Ra2AuO3 (Immm)

The starting structure is a guess, made by putting other elements into another crystal's structure, with its cell estimated from like compounds, by learned potentials and a fit to DFT's volumes.

r2SCAN: meta-GGA DFT (our DFT code), gave the structure
PBEsol: plane-wave DFT (our DFT code), relaxed for itself
PET-MAD-S 1.6: machine-learned potential, relaxed for itself

Computing times, on virtual CPUs of a shared Intel Xeon server
Method | k-points | One run
r2SCAN (our DFT code) | 11×11×11 | 2.2 min on 2 CPUs
r2SCAN (VASP) | 11×11×11 | not given
PBEsol (our DFT code) | 11×11×11 | 2 min on 2 CPUs
r2SCAN (our DFT code, second run) | 11×11×11 | 96 s on 2 CPUs
HSE06 (our DFT code) | 10×10×10 | 94 s on 16 CPUs
PET-MAD-S 1.6 | n/a | under 1 s on 1 CPU
One run is the wall time to compute the 6-atom cell from scratch, at fixed geometry with those k-points, plus any analysis of its bands, orbitals and charges, which differs between methods.

The density of states is a broadened average over interpolated bands, and can be 20% or more from the value at the Fermi level itself.

data_Ra2AuO3
_symmetry_space_group_name_H-M 'Immm'
_symmetry_Int_Tables_number 71
_cell_length_a 3.899
_cell_length_b 4.511
_cell_length_c 13.552
_cell_angle_alpha 90
_cell_angle_beta 90
_cell_angle_gamma 90
loop_
_atom_site_label
_atom_site_fract_x
_atom_site_fract_y
_atom_site_fract_z
O1 0 0.5 0
O2 0 0 0.1533
Au1 0 0 0
Ra1 0 0 0.3549

At 0 K, PBEsol finds no imaginary vibration at the zone centre, though PET-MAD-S 1.6 finds it unstable, with imaginary vibration at the zone centre (down to 45i cm⁻¹).

Property | Method and value
Formation energy (eV/atom) | r2SCAN gives −1.904, PBEsol gives −1.781
Volume per atom (Å³) | r2SCAN gives 19.86, PBEsol gives 19.26, PET-MAD-S 1.6 gives 19.78
Bulk modulus (GPa) | PBEsol gives 81
Density of states at E_F (states/eV per atom) | r2SCAN gives 0.07, PBEsol gives 0.07
Shear modulus (GPa) | PBEsol gives 34
Debye temperature from elasticity (K) | PBEsol gives 228
Highest phonon at Γ (cm⁻¹) | PBEsol gives 485, PET-MAD-S 1.6 gives 451

It has no band gap in r2SCAN, and the states at the Fermi level are mainly O p and Au d. It has none in HSE06 either.